Relaxed structures: amorphous Fe39Co37B24

A learned potential made each cell by melting and quenching, and DFT then relaxed it at 0 K.

A cell of the glass, with its volume free (B24Co36Fe38), relaxed in r2SCAN:
98
Lattice="9.9157 0 0 0 9.9157 0 0 0 9.9157" pbc="T T T"
Fe 3.231 1.513 0.027
B 0.949 8.84 0.072
Co 8.22 1.046 0.294
Co 0.255 2.759 0.389
Fe 5.3 7.929 0.373
Fe 4.201 3.753 0.457
Fe 1.664 5.267 0.649
Fe 7.749 7.492 0.697
Fe 8.793 5.02 0.828
B 6.526 9.767 0.784
Co 4.051 6.019 0.899
B 2.162 3.192 1.199
Fe 6.6 3.609 1.344
Co 1.745 0.175 1.511
B 9.84 0.981 1.475
Fe 2.022 7.677 1.504
B 4.818 2.069 1.595
Fe 9.508 8.834 1.643
Fe 4.512 9.836 1.644
B 7.103 5.756 1.669
Co 6.609 1.437 2.201
B 1.112 2.066 2.194
B 8.425 0.457 2.426
Fe 0.532 4.17 2.37
Fe 8.773 2.501 2.501
Co 3.098 1.944 2.641
Co 9.795 6.625 2.572
Co 6.933 9.046 2.565
Fe 3.046 4.473 2.678
Co 5.457 5.499 2.732
B 1.746 5.94 2.745
Co 3.765 7.148 2.946
B 0.997 8.628 3.128
Co 5.074 3.278 3.25
Co 8.048 4.793 3.172
Fe 7.279 6.967 3.357
B 5.03 8.617 3.397
Fe 2.916 9.48 3.508
Fe 0.347 0.618 3.673
Fe 5.185 0.835 3.992
B 9.359 3.684 4.15
Fe 1.325 2.746 4.253
Fe 7.09 2.865 4.291
B 3.34 3.21 4.333
B 5.305 6.976 4.306
Co 1.863 7.243 4.291
Fe 9.111 8.346 4.33
Fe 7.78 0.564 4.458
Co 0.859 5.113 4.485
B 9.016 6.153 4.461
Fe 3.787 5.4 4.833
Fe 6.441 8.64 4.927
Co 6.229 4.996 4.958
Co 3.235 1.367 5.329
Co 9.05 2.254 5.444
Co 4.079 8.795 5.386
B 9.478 0.204 5.618
Co 1.478 9.126 5.561
Fe 4.91 3.147 5.695
Co 8.554 4.564 5.827
B 1.994 5.675 5.918
Fe 7.666 6.739 6.015
Co 0.207 6.843 6.138
Co 1.072 1.414 6.314
Co 2.466 3.695 6.329
Co 5.253 6.749 6.334
Fe 5.647 0.611 6.572
Fe 2.918 7.241 6.695
Co 8.23 8.927 6.669
Fe 7.013 2.76 6.899
B 6.265 8.395 6.89
B 0.18 9.712 7.19
Fe 2.988 0.108 7.351
Co 6.364 4.921 7.401
Co 0.054 3.24 7.558
Fe 8.615 1.222 7.732
B 2.273 2.106 7.676
Fe 1.292 5.524 7.84
B 9.103 7.303 7.834
Fe 4.316 2.426 7.903
Fe 4.05 5.102 8.043
Fe 1.214 8.239 8.007
Co 4.643 8.347 8.032
Co 8.614 5.393 8.123
Co 7.06 7.261 8.308
B 4.631 0.383 8.689
Fe 6.689 9.572 8.697
Fe 0.939 0.882 8.917
B 5.806 3.659 8.914
Co 2.137 3.541 8.977
Co 9.037 8.955 9.004
Co 2.806 6.864 9.137
Fe 7.993 3.287 9.165
B 0.131 4.463 9.196
Co 3.003 9.117 9.619
Fe 5.865 1.715 9.707
Co 6.258 5.508 9.781
Co 0.115 6.847 9.76

A cell of the glass, with its volume free (B24Co38Fe40), relaxed in r2SCAN:
102
Lattice="10.0388 0 0 0 10.0388 0 0 0 10.0388" pbc="T T T"
Fe 4.046 5.95 0.22
Fe 8.234 6.148 0.248
Co 9.441 2.142 0.312
Co 1.514 6.126 0.549
B 1.3 8.262 0.793
B 4.203 8.824 0.848
B 6.171 6.225 1.011
Fe 7.832 8.365 0.985
Fe 4.297 1.796 1.082
Co 3.244 3.922 1.14
Fe 5.84 9.94 1.121
Fe 6.155 4.092 1.308
Co 2.518 9.911 1.42
Co 1.709 2.12 1.53
Co 0.03 9.684 1.548
B 7.747 2.65 1.572
Co 8.717 4.384 1.844
Fe 9.921 7.121 1.928
Fe 2.968 7.581 1.912
Fe 7.941 0.594 1.953
B 2.695 5.58 2.144
Co 5.486 7.784 2.214
Co 0.991 4.483 2.251
Fe 9.74 2.042 2.615
Fe 4.705 5.7 2.637
Fe 7.531 6.439 2.672
Fe 5.951 1.84 2.776
B 4.701 3.554 2.808
B 8.791 8.664 2.818
Co 4.234 9.697 2.934
Fe 3.432 1.918 3.362
B 9.63 5.628 3.398
B 0.468 8.655 3.415
B 2.287 8.776 3.501
Co 1.413 0.613 3.612
B 9.659 3.867 3.635
Fe 1.564 6.637 3.643
Fe 6.775 9.177 3.564
Co 7.896 2.724 3.749
B 1.332 2.875 3.654
Co 2.935 4.202 3.679
Co 6.474 4.492 3.714
Fe 9.101 0.137 4.282
Co 3.881 7.614 4.251
B 5.081 0.728 4.403
Fe 9.089 7.391 4.485
Co 6.41 6.935 4.718
Co 4.586 5.217 4.935
Co 5.301 2.884 5.001
Co 0.898 4.694 5.027
Fe 8.451 4.993 5.041
Fe 3.222 9.92 5.141
Fe 6.952 1.071 5.231
Co 9.835 2.596 5.186
Co 2.364 2.394 5.456
Fe 1.347 8.384 5.463
B 7.614 3.103 5.707
Co 5.463 9.043 5.703
B 3.1 4.231 5.779
Co 2.485 6.176 5.81
Fe 0.883 0.698 5.939
B 4.702 6.854 5.878
B 7.887 6.743 6.147
Fe 7.888 8.861 6.069
Fe 6.435 4.929 6.383
Fe 4.738 1.127 6.482
Fe 0.087 6.577 6.645
Co 8.694 1.276 6.723
Co 3.437 7.984 6.924
Co 6.038 7.201 7.249
Fe 9.09 3.714 7.276
Fe 1.53 4.092 7.335
Co 3.702 3.004 7.354
Co 9.934 9.244 7.356
Fe 6.539 2.764 7.473
Co 4.164 5.362 7.461
Fe 2.583 0.176 7.559
Co 6.82 0.368 7.713
B 1.532 8.144 7.679
Co 8.234 5.793 7.855
Fe 0.477 1.826 8.112
Co 2.042 6.176 8.306
Fe 4.894 9.223 8.277
Fe 7.87 8.036 8.413
B 8.295 2.034 8.539
B 4.403 7.068 8.494
B 0.01 5.49 8.679
Co 4.798 1.368 8.829
B 2.89 4.346 9.08
Co 6.214 5.516 9.054
Fe 0.061 7.654 9.245
Fe 8.815 0.094 9.333
Fe 4.927 3.627 9.317
Fe 2.549 2.198 9.356
Co 1.18 0.002 9.5
Fe 7.92 3.875 9.52
Fe 2.868 8.179 9.455
B 6.792 9.522 9.472
B 3.403 0.171 9.656
Co 0.88 3.981 9.713
Co 5.723 7.776 9.824
Co 6.817 1.783 10.008

A cell of the glass, with its volume free (B24Co36Fe38), relaxed in r2SCAN:
98
Lattice="9.8956 0 0 0 9.8956 0 0 0 9.8956" pbc="T T T"
Fe 3.688 6.065 0.017
Fe 1.42 1.206 0.087
Co 7.556 3.895 0.147
Co 6.062 6.191 0.125
Co 9.744 8.936 0.14
Co 3.385 9.851 0.231
Fe 8.298 6.761 0.268
B 5.553 2.301 0.384
Fe 7.36 9.18 0.405
Fe 0.972 6.791 0.502
Co 7.482 1.647 0.626
Co 5.007 8.139 0.588
B 9.539 2.539 0.681
B 1.711 8.976 0.828
Fe 5.044 4.217 1.227
Co 9.787 4.654 1.302
Fe 3.47 2.321 1.446
Fe 5.268 0.381 1.585
Fe 2.369 4.777 1.753
Co 9.56 0.726 1.864
Fe 3.008 7.585 1.9
B 8.68 8.558 1.875
Fe 7.255 5.185 1.971
Fe 6.707 7.712 2.24
Co 1.139 2.598 2.317
Co 9.086 6.634 2.415
Co 0.725 8.426 2.44
Fe 2.606 0.3 2.526
Fe 5.995 2.437 2.532
Fe 8.478 3.05 2.613
Co 4.708 6.082 2.589
B 1.156 6.377 2.581
Fe 7.403 0.318 2.875
Co 4.844 8.753 3.336
B 4.38 1.25 3.376
Co 3.789 3.62 3.444
B 8.992 1.423 3.747
B 1.81 3.788 3.788
Co 6.207 4.385 3.811
Fe 0.002 4.848 3.816
B 7.886 5.919 3.81
Co 2.544 5.802 3.914
Fe 8.348 8.179 4.009
Fe 0.53 0.111 4.147
B 4.054 7.046 4.343
Fe 2.519 8.499 4.296
Co 6.135 6.807 4.442
Co 0.59 7.092 4.52
Fe 2.577 1.794 4.644
Co 7.51 2.367 4.721
B 8.079 4.349 4.681
B 4.022 0.21 4.784
B 8.213 0.178 4.826
Co 0.331 2.633 4.76
Fe 5.137 2.504 5.024
Co 6.139 0.292 5.058
Fe 4.338 5.134 5.478
Co 8.228 6.339 5.696
Fe 1.778 4.393 5.791
B 0.968 0.956 5.939
Fe 4.811 8.309 5.899
B 3.411 3.113 6.122
Fe 0.053 8.72 6.12
Fe 6.563 4.454 6.231
Fe 8.901 1.38 6.339
Fe 2.582 6.999 6.253
Fe 7.463 8.575 6.266
B 6.333 6.763 6.429
Co 2.449 9.609 6.357
Co 9.02 3.953 6.462
Co 0.34 6.025 6.659
Fe 4.311 1.079 6.788
B 4.894 3.294 6.951
Co 6.665 2.117 7.164
Fe 1.818 2.231 7.243
B 6 9.82 7.187
B 0.862 4.025 7.726
Co 4.914 6.206 7.662
Co 3.252 4.302 7.841
Co 0.516 0.29 7.947
B 7.68 3.751 7.987
Fe 7.42 5.833 8.008
Fe 9.254 7.645 8.118
Fe 8.011 0.165 8.166
B 3.216 6.98 8.169
Fe 4.201 8.767 8.152
B 2.678 0.53 8.27
Co 6.477 8.03 8.331
Co 1.657 5.868 8.431
Co 9.248 2.551 8.53
Fe 5.564 4.091 8.734
Co 1.866 8.39 8.654
Fe 3.891 2.184 8.908
Co 9.401 5.007 8.877
Co 5.676 0.581 9.082
B 9.21 0.926 9.708
Co 1.48 3.526 9.654
B 3.387 4.033 9.87

A cell of the glass, with its volume free (B24Co38Fe40), relaxed in r2SCAN:
102
Lattice="10.0588 0 0 0 10.0588 0 0 0 10.0588" pbc="T T T"
Co 7.509 7.557 0.013
Fe 0.779 4.488 0.172
B 4.092 5.209 0.509
B 7.22 5.642 0.597
Fe 9.711 8.919 0.743
B 1.615 9.78 0.744
Co 2.306 6.291 0.794
Co 9.648 6.481 0.948
Fe 5.276 6.955 1.017
B 0.303 0.828 1.128
Co 2.881 3.64 1.119
Fe 6.671 1.894 1.219
Fe 3.346 8.664 1.257
B 1.24 7.919 1.448
Co 4.563 0.899 1.458
Fe 8.518 4.241 1.634
Fe 5.798 4.443 1.626
B 8.031 8.573 1.778
Fe 0.449 2.786 1.875
Co 6.113 9.111 1.915
Co 2.365 1.397 1.988
Fe 8.725 0.487 2.395
Fe 7.32 6.686 2.4
Co 1.002 5.225 2.549
Co 3.666 5.32 2.633
Fe 1.221 9.603 2.734
Fe 4.54 2.764 2.986
Fe 9.631 7.844 3.026
B 8.86 2.39 3.057
B 9.146 5.843 3.127
Fe 2.298 7.312 3.189
Co 4.639 7.556 3.154
Co 6.992 3.026 3.348
Co 2.212 3.464 3.392
Fe 3.7 9.815 3.361
B 7.688 4.927 3.513
Fe 6.069 0.869 3.584
Co 5.777 5.334 3.849
Co 0.618 1.652 4.044
Co 7.577 8.818 3.951
Fe 9.478 4.008 4.11
B 5.564 9.052 4.091
B 9.794 9.803 4.154
B 2.36 5.381 4.351
B 3.936 6.214 4.536
B 0.955 8.266 4.506
Co 8.234 1.239 4.717
Co 0.517 6.28 4.712
Co 3.159 1.818 4.834
Fe 7.978 6.404 5.006
Fe 4.151 4.148 5.12
Co 1.88 9.859 5.198
Fe 5.668 7.381 5.28
Fe 1.494 3.645 5.515
Fe 7.421 3.96 5.541
Fe 2.904 7.761 5.545
Co 5.591 2.144 5.58
B 0.014 0.579 5.739
Fe 9.301 8.577 5.656
Fe 4.361 9.992 5.663
B 5.91 5.306 5.854
Co 6.704 9.944 6.004
Co 9.604 2.622 6.097
B 7.404 8.025 6.267
B 7.461 1.968 6.463
Co 2.211 5.564 6.505
Fe 9.513 5.208 6.554
B 0.831 7.068 6.569
Co 1.605 1.444 6.966
Co 4.419 6.001 7.035
Co 3.309 3.354 7.155
Co 5.167 8.371 7.256
Fe 0.883 9.043 7.257
Co 8.9 0.624 7.379
Fe 5.694 3.776 7.426
Fe 7.023 6.172 7.392
B 2.405 7.351 7.57
Fe 4.307 1.341 7.702
Co 3.12 9.299 7.677
Fe 8.285 3.326 7.798
Fe 9.049 7.394 7.757
Co 0.834 3.902 7.89
B 0.041 2.111 8.099
Co 7.259 8.931 8.112
Fe 6.653 1.485 8.34
Co 0.928 6.216 8.51
B 9.323 9.16 8.762
Co 3.018 4.932 8.856
B 5.854 7.412 8.855
Fe 8.736 5.291 9.129
Co 3.79 7.265 9.131
Co 0.611 0.529 9.2
Co 5.619 5.458 9.245
Fe 2.068 2.474 9.255
Fe 1.544 8.219 9.436
Co 3.141 0.455 9.636
Co 4.589 3.114 9.587
B 5.18 1.237 9.69
Fe 7.039 3.676 9.731
Fe 5.369 9.282 9.688
Fe 7.917 0.113 10.022
Fe 9.151 2.358 9.958
